Relaxed crystal structures

Ti6ON5 (C2/m), relaxed in r2SCAN+rVV10:
{"group": "C2/m", "cell": {"a": 5.186, "b": 8.991, "c": 5.183, "beta": 109.44}, "sites": [["Ti", "4i", 0.2596, 0, 0.7345], ["Ti", "8j", 0.2396, 0.3262, 0.743], ["O", "2a", 0, 0, 0], ["N", "2d", 0, 0.5, 0.5], ["N", "4g", 0, 0.3343, 0], ["N", "4h", 0, 0.164, 0.5]]}

HfTi4N4 (I4/m), relaxed in r2SCAN+rVV10:
{"group": "I4/m", "cell": {"a": 6.82, "c": 4.212}, "sites": [["Hf", "2a", 0, 0, 0], ["Ti", "8h", 0.1853, 0.3934, 0], ["N", "8h", 0.1027, 0.6948, 0]]}

HfTi4N4 (C2/m), relaxed in r2SCAN+rVV10:
{"group": "C2/m", "cell": {"a": 10.052, "b": 3.051, "c": 7.429, "beta": 119.86}, "sites": [["Hf", "2c", 0, 0, 0.5], ["Ti", "4i", 0.2026, 0, 0.3013], ["Ti", "4i", 0.3917, 0, 0.104], ["N", "4i", 0.7945, 0, 0.1927], ["N", "4i", 0.3969, 0, 0.6048]]}

HfTi4N4 (Cm), relaxed in r2SCAN+rVV10:
{"group": "Cm", "cell": {"a": 9.995, "b": 3.026, "c": 7.404, "beta": 118.94}, "sites": [["Ti", "2a", 0, 0, 0.5], ["Ti", "2a", 0.2119, 0, 0.3094], ["Ti", "2a", 0.7895, 0, 0.6831], ["Hf", "2a", 0.4, 0, 0.0965], ["Ti", "2a", 0.6008, 0, 0.8822], ["N", "2a", 0.795, 0, 0.1955], ["N", "2a", 0.1949, 0, 0.7911], ["N", "2a", 0.3999, 0, 0.5979], ["N", "2a", 0.6025, 0, 0.3998]]}

Ti5Sn2N3 (R-3m), relaxed in r2SCAN+rVV10:
{"group": "R-3m", "cell": {"a": 3.076, "c": 48.295}, "sites": [["Ti", "3a", 0, 0, 0], ["Ti", "6c", 0, 0, 0.1899], ["Ti", "6c", 0, 0, 0.2854], ["Sn", "6c", 0, 0, 0.0957], ["N", "3b", 0, 0, 0.5], ["N", "6c", 0, 0, 0.3586]]}

ScTi5N6 (C2/m), relaxed in r2SCAN+rVV10:
{"group": "C2/m", "cell": {"a": 5.22, "b": 9.042, "c": 5.224, "beta": 109.49}, "sites": [["Sc", "2a", 0, 0, 0], ["Ti", "2d", 0, 0.5, 0.5], ["Ti", "4g", 0, 0.3334, 0], ["Ti", "4h", 0, 0.166, 0.5], ["N", "4i", 0.2543, 0, 0.7481], ["N", "8j", 0.2459, 0.3308, 0.7445]]}

Ti4ON4 (I4/m), relaxed in r2SCAN+rVV10:
{"group": "I4/m", "cell": {"a": 6.593, "c": 4.133}, "sites": [["Ti", "8h", 0.1101, 0.2995, 0], ["O", "2a", 0, 0, 0], ["N", "8h", 0.1902, 0.602, 0]]}
